Relaxed point defects in NTi2C2Ta (P63/mmc)

Each is one defect in a periodic cell, named by the atoms that it adds and removes. Nearby atoms may have rearranged, and its site needn't be the most stable one. Unless it was free, the lattice is the bulk crystal's, which may come from another functional.

Cu in place of one Ti atom (C36CuN18Ta18Ti35), relaxed in r2SCAN:
108
Lattice="-9.1824 0 0 4.5912 -7.9522 0 0 0 15.1392" pbc="T T T"
N -1.535 -7.947 0.007
N 1.54 -7.947 0.007
N -4.589 -2.658 0.007
Ti -1.566 -6.192 1.282
Ti 1.57 -6.192 1.282
Ti -6.094 -3.561 1.282
Ti -3.084 -3.561 1.282
Ti 0.002 -3.533 1.258
Ti -4.589 -0.882 1.3
Ti -7.661 -0.846 1.282
Ti -1.516 -0.846 1.282
Cu -4.589 -6.184 1.433
C 0.002 -7.063 2.432
C -1.533 -4.419 2.427
C 1.538 -4.419 2.427
C -6.123 -1.768 2.432
C -3.055 -1.768 2.432
C 0.002 -1.76 2.427
C -3.032 -7.083 2.451
C 3.037 -7.083 2.45
C -4.589 -4.386 2.451
Ta -4.589 -7.947 3.781
Ta -6.116 -5.302 3.781
Ta -3.062 -5.302 3.781
Ta 0.002 -5.296 3.781
Ta -1.525 -2.651 3.781
Ta 1.53 -2.651 3.781
Ta -4.589 -2.628 3.81
Ta -6.101 -0.009 3.81
Ta -3.077 -0.009 3.81
C -3.055 -7.069 5.145
C 3.06 -7.069 5.145
C -4.589 -4.413 5.145
C -1.529 -4.417 5.143
C 1.534 -4.417 5.143
C 0.002 -1.764 5.143
C 0.002 -7.064 5.155
C -6.122 -1.768 5.155
C -3.055 -1.768 5.155
Ti -4.589 -6.184 6.288
Ti -1.527 -6.181 6.285
Ti 1.532 -6.181 6.285
Ti -6.122 -3.534 6.285
Ti -3.055 -3.534 6.285
Ti 0.002 -3.533 6.282
Ti -7.652 -0.885 6.285
Ti -4.589 -0.882 6.296
Ti -1.526 -0.885 6.285
N -4.589 -7.948 7.573
N -6.116 -5.302 7.573
N -3.061 -5.302 7.573
N 0.002 -5.299 7.57
N -7.651 -2.65 7.571
N -1.527 -2.65 7.57
N -4.589 -2.648 7.576
N -6.118 0 7.576
N -3.06 0 7.576
Ti -1.529 -4.417 8.849
Ti 1.534 -4.417 8.849
Ti 0.002 -1.765 8.849
Ti -3.059 -7.067 8.853
Ti 0.002 -7.069 8.854
Ti 3.063 -7.067 8.853
Ti -4.589 -4.417 8.853
Ti -6.118 -1.765 8.854
Ti -3.06 -1.765 8.854
C -4.589 -6.184 10
C -1.53 -6.184 9.993
C 1.535 -6.184 9.993
C -6.118 -3.535 9.993
C -3.06 -3.535 9.993
C 0.002 -3.533 9.99
C -7.65 -0.88 9.993
C -4.589 -0.882 9.995
C -1.528 -0.88 9.993
Ta 0.002 -5.303 11.342
Ta -7.647 -2.648 11.342
Ta -1.531 -2.648 11.342
Ta -4.589 -7.951 11.356
Ta -1.528 -7.951 11.354
Ta 1.532 -7.951 11.354
Ta -6.119 -5.3 11.356
Ta -3.058 -5.3 11.356
Ta -4.589 -2.649 11.354
C -4.589 -6.184 12.719
C -1.528 -6.188 12.705
C 1.532 -6.188 12.705
C -6.116 -3.53 12.705
C -3.062 -3.53 12.705
C 0.002 -3.533 12.68
C -7.646 -0.88 12.705
C -4.589 -0.882 12.715
C -1.532 -0.881 12.705
Ti -3.076 -7.057 13.895
Ti 0.002 -7.055 13.862
Ti 3.081 -7.057 13.895
Ti -4.589 -4.437 13.895
Ti -1.524 -4.414 13.853
Ti 1.529 -4.414 13.853
Ti -6.13 -1.772 13.862
Ti -3.048 -1.772 13.862
Ti 0.002 -1.771 13.853
N -2.982 -5.256 15.067
N 0.002 -5.292 15.122
N 2.987 -5.256 15.067
N -1.52 -2.654 15.122
N 1.525 -2.654 15.122
N 0.002 -0.087 15.067

Cu in place of one Ta atom (C36CuN18Ta17Ti36), relaxed in r2SCAN:
108
Lattice="-9.1824 0 0 4.5912 -7.9522 0 0 0 15.1392" pbc="T T T"
N -4.589 -7.951 0.007
N -4.589 -2.65 0.006
Ti -4.589 -6.224 1.31
Ti -1.514 -6.176 1.257
Ti 1.519 -6.176 1.257
Ti -6.123 -3.535 1.271
Ti -3.055 -3.535 1.271
Ti 0.002 -3.549 1.257
Ti -7.684 -0.862 1.31
Ti -4.589 -0.879 1.271
Ti -1.494 -0.863 1.31
C -3.031 -7.051 2.4
C 0.002 -7.068 2.417
C 3.035 -7.052 2.4
C -4.589 -4.43 2.44
C -1.529 -4.417 2.417
C 1.533 -4.416 2.417
C -6.131 -1.759 2.44
C -3.047 -1.759 2.44
C 0.002 -1.798 2.4
Ta -1.537 -7.934 3.779
Ta 1.541 -7.934 3.779
Ta -3.048 -5.317 3.779
Ta 0.002 -5.3 3.78
Ta 3.053 -5.317 3.779
Ta -1.509 -2.651 3.779
Ta 1.513 -2.65 3.779
Ta -4.589 -2.649 3.784
Cu -4.588 -7.95 4.157
C 0.002 -7.067 5.148
C -4.589 -4.427 5.127
C -1.528 -4.417 5.148
C 1.533 -4.417 5.148
C -6.128 -1.761 5.127
C -3.05 -1.761 5.127
C -3.032 -7.052 5.151
C 3.036 -7.052 5.151
C 0.002 -1.797 5.151
Ti -4.589 -6.194 6.273
Ti -1.517 -6.177 6.304
Ti 1.521 -6.177 6.304
Ti -6.121 -3.534 6.291
Ti -3.057 -3.534 6.291
Ti 0.002 -3.546 6.304
Ti -7.659 -0.877 6.273
Ti -4.589 -0.88 6.291
Ti -1.519 -0.877 6.273
N -4.588 -7.951 7.561
N -1.522 -7.95 7.572
N 1.527 -7.95 7.572
N -6.123 -5.295 7.572
N -3.055 -5.295 7.572
N 0.003 -5.3 7.582
N -7.647 -2.655 7.572
N -1.53 -2.655 7.572
N -4.589 -2.649 7.56
Ti -3.059 -7.067 8.848
Ti 3.063 -7.067 8.848
Ti 0.002 -1.766 8.848
Ti 0.002 -7.065 8.855
Ti -4.589 -4.418 8.85
Ti -1.526 -4.418 8.855
Ti 1.531 -4.418 8.856
Ti -6.12 -1.765 8.85
Ti -3.057 -1.765 8.85
C -4.589 -6.184 9.994
C -1.53 -6.185 9.997
C 1.535 -6.185 9.997
C -6.118 -3.532 9.995
C -3.059 -3.532 9.995
C 0.002 -3.53 9.997
C -7.65 -0.882 9.994
C -4.589 -0.884 9.995
C -1.527 -0.882 9.994
Ta 0.002 -5.3 11.349
Ta -4.589 -7.951 11.354
Ta -6.118 -5.299 11.351
Ta -3.06 -5.299 11.352
Ta -7.648 -2.649 11.351
Ta -4.589 -2.649 11.353
Ta -1.529 -2.649 11.352
Ta -6.119 0 11.352
Ta -3.059 0 11.352
C -4.589 -6.184 12.712
C -1.53 -6.185 12.704
C 1.535 -6.185 12.704
C -6.116 -3.531 12.708
C -3.061 -3.531 12.708
C 0.002 -3.531 12.704
C -7.65 -0.882 12.712
C -4.589 -0.886 12.708
C -1.527 -0.882 12.712
Ti -3.056 -7.066 13.863
Ti 0.002 -7.062 13.852
Ti 3.06 -7.066 13.862
Ti -4.589 -4.421 13.86
Ti -1.524 -4.419 13.852
Ti 1.528 -4.419 13.852
Ti -6.123 -1.764 13.86
Ti -3.055 -1.764 13.859
Ti 0.002 -1.769 13.862
N -1.519 -7.946 15.128
N 1.523 -7.947 15.128
N -3.05 -5.294 15.128
N 0.002 -5.3 15.099
N 3.054 -5.294 15.129
N -1.529 -2.66 15.128
N 1.534 -2.66 15.128

Cu in place of one C atom (C35CuN18Ta18Ti36), relaxed in r2SCAN:
108
Lattice="-9.1824 0 0 4.5912 -7.9522 0 0 0 15.1392" pbc="T T T"
Ti -4.737 -6.101 1.142
Ti -1.385 -6.101 1.142
Ti -7.652 -1.052 1.142
Ti 1.53 -6.196 1.294
Ti -6.112 -3.529 1.294
Ti -3.061 -3.547 1.287
Ti -0.01 -3.529 1.294
Ti -4.602 -0.877 1.287
Ti -1.519 -0.877 1.287
Cu -3.061 -7.069 2.34
C 0 -7.067 2.429
C 3.061 -7.067 2.429
C -4.592 -4.418 2.429
C -1.529 -4.418 2.429
C 1.53 -4.418 2.44
C -6.123 -1.768 2.429
C -3.061 -1.767 2.426
C 0.001 -1.768 2.429
Ta -6.108 -5.31 3.789
Ta -0.014 -5.31 3.789
Ta -4.591 -2.65 3.786
Ta -1.531 -2.65 3.786
Ta -7.652 -2.635 3.789
Ta -3.061 -0.001 3.786
Ta -3.061 -5.212 3.89
Ta -6.044 -0.045 3.89
Ta -0.078 -0.045 3.89
C -3.061 -7.069 5.098
C 1.53 -4.418 5.135
C 0.015 -7.07 5.172
C 3.045 -7.07 5.172
C -4.598 -4.404 5.172
C -1.524 -4.404 5.172
C -6.113 -1.78 5.172
C -3.061 -1.767 5.161
C -0.009 -1.78 5.172
Ti -4.578 -6.193 6.305
Ti -1.543 -6.193 6.305
Ti 1.53 -6.19 6.31
Ti -6.118 -3.532 6.31
Ti -3.061 -3.525 6.315
Ti -0.004 -3.532 6.31
Ti -7.652 -0.869 6.305
Ti -4.583 -0.888 6.315
Ti -1.539 -0.888 6.315
N -4.589 -7.951 7.589
N -1.533 -7.951 7.589
N 1.53 -7.951 7.584
N -3.061 -5.304 7.589
N 0.002 -5.3 7.581
N 3.059 -5.3 7.581
N -4.592 -2.651 7.584
N -1.53 -2.651 7.584
N 1.53 -2.653 7.581
Ti -3.061 -7.069 8.86
Ti -0.001 -7.066 8.856
Ti 3.062 -7.066 8.856
Ti -4.593 -4.42 8.856
Ti -1.529 -4.42 8.856
Ti 1.53 -4.418 8.851
Ti -6.124 -1.768 8.856
Ti -3.061 -1.767 8.856
Ti 0.003 -1.768 8.856
C -4.592 -6.185 10
C -1.53 -6.185 10
C 1.53 -6.186 9.995
C -6.121 -3.534 9.995
C -3.061 -3.536 9.997
C -0.001 -3.534 9.995
C -7.652 -0.884 10
C -4.593 -0.883 9.997
C -1.529 -0.883 9.997
Ta -4.59 -7.951 11.349
Ta -1.532 -7.951 11.349
Ta -3.061 -5.303 11.349
Ta 0.002 -5.3 11.348
Ta 3.059 -5.3 11.348
Ta 1.53 -2.653 11.348
Ta -4.591 -2.65 11.351
Ta -1.531 -2.65 11.351
Ta -3.061 -0.001 11.351
C -4.592 -6.185 12.707
C -1.53 -6.185 12.707
C 1.53 -6.187 12.7
C -6.12 -3.533 12.7
C -3.061 -3.526 12.698
C -0.002 -3.533 12.7
C -7.652 -0.885 12.707
C -4.584 -0.888 12.698
C -1.537 -0.888 12.698
Ti -3.061 -7.069 13.845
Ti 0.001 -7.086 13.839
Ti 3.06 -7.086 13.839
Ti -4.576 -4.408 13.839
Ti -1.545 -4.408 13.839
Ti -6.106 -1.759 13.839
Ti -0.016 -1.759 13.839
Ti 1.53 -4.418 13.862
Ti -3.061 -1.767 13.858
N -3.061 -5.278 15.112
N 0.026 -5.287 15.114
N 3.035 -5.287 15.114
N 1.53 -2.681 15.114
N -4.588 -2.649 15.134
N -1.534 -2.649 15.134
N -6.101 -0.012 15.112
N -3.061 -0.004 15.134
N -0.02 -0.012 15.112

Cu in place of one N atom (C36CuN17Ta18Ti36), relaxed in r2SCAN:
108
Lattice="-9.1824 0 0 4.5912 -7.9522 0 0 0 15.1392" pbc="T T T"
Cu -4.587 -7.95 0.001
N -1.504 -7.951 0.001
N 1.509 -7.951 0.001
N -6.131 -5.279 0.001
N -3.046 -5.28 0.001
N 0.002 -5.3 0.004
N -7.637 -2.67 0.001
N -1.54 -2.67 0.001
Ti -1.535 -6.187 1.308
Ti 1.539 -6.187 1.307
Ti -4.589 -6.033 1.344
Ti -6.133 -3.541 1.261
Ti -3.045 -3.54 1.261
Ti 0.002 -3.525 1.307
Ti -7.519 -0.958 1.344
Ti -1.657 -0.957 1.343
Ti -4.588 -0.867 1.261
C -3.056 -7.066 2.427
C 0.002 -7.064 2.44
C 3.06 -7.066 2.427
C -1.525 -4.419 2.44
C 1.529 -4.418 2.44
C 0.002 -1.77 2.427
C -4.589 -4.386 2.464
C -6.093 -1.781 2.464
C -3.085 -1.781 2.463
Ta -4.589 -7.951 3.769
Ta -1.523 -7.948 3.807
Ta 1.528 -7.947 3.807
Ta -3.053 -5.298 3.807
Ta 0.002 -5.3 3.798
Ta 3.057 -5.298 3.807
Ta -1.528 -2.655 3.807
Ta 1.532 -2.655 3.807
Ta -4.589 -2.649 3.815
C -3.059 -7.068 5.145
C 3.063 -7.068 5.145
C 0.002 -1.765 5.145
C 0.002 -7.064 5.156
C -4.589 -4.42 5.159
C -1.525 -4.418 5.156
C 1.529 -4.419 5.156
C -6.122 -1.765 5.159
C -3.056 -1.765 5.158
Ti -4.589 -6.187 6.291
Ti -1.525 -6.182 6.298
Ti 1.529 -6.182 6.298
Ti -6.119 -3.533 6.293
Ti -3.059 -3.533 6.293
Ti 0.002 -3.537 6.298
Ti -7.652 -0.881 6.291
Ti -4.589 -0.883 6.293
Ti -1.526 -0.881 6.291
N -4.589 -7.951 7.57
N -1.531 -7.951 7.57
N 1.536 -7.951 7.57
N -6.118 -5.303 7.57
N -3.06 -5.303 7.57
N 0.002 -5.3 7.566
N -7.651 -2.647 7.57
N -4.589 -2.65 7.575
N -1.527 -2.647 7.57
Ti -3.061 -7.069 8.85
Ti 0.002 -7.067 8.848
Ti 3.065 -7.069 8.85
Ti -4.589 -4.413 8.843
Ti -1.528 -4.417 8.848
Ti 1.532 -4.417 8.848
Ti -6.116 -1.768 8.843
Ti -3.062 -1.768 8.843
Ti 0.002 -1.763 8.85
C -4.589 -6.185 9.996
C -1.531 -6.185 9.982
C 1.535 -6.185 9.982
C -6.116 -3.531 9.985
C -3.062 -3.531 9.985
C 0.002 -3.53 9.982
C -7.65 -0.882 9.996
C -4.589 -0.886 9.985
C -1.527 -0.882 9.996
Ta -6.119 -5.294 11.334
Ta -3.059 -5.294 11.333
Ta 0.003 -5.3 11.326
Ta -7.644 -2.652 11.333
Ta -1.533 -2.652 11.333
Ta -4.589 -2.649 11.343
Ta -6.114 -0.002 11.333
Ta -3.063 -0.002 11.333
Ta -4.589 -7.951 11.372
C -4.589 -6.18 12.713
C -1.502 -6.169 12.676
C 1.507 -6.169 12.677
C 0.003 -3.563 12.677
C -6.116 -3.531 12.701
C -3.061 -3.531 12.701
C -7.647 -0.884 12.713
C -4.589 -0.886 12.701
C -1.531 -0.884 12.713
Ti -2.928 -6.992 13.796
Ti 2.934 -6.993 13.798
Ti -4.589 -4.424 13.833
Ti 0.002 -1.915 13.798
Ti -6.126 -1.762 13.833
Ti -3.052 -1.762 13.834
Ti 0.003 -7.083 13.88
Ti -1.542 -4.408 13.88
Ti 1.546 -4.409 13.88
N -4.589 -2.649 15.137
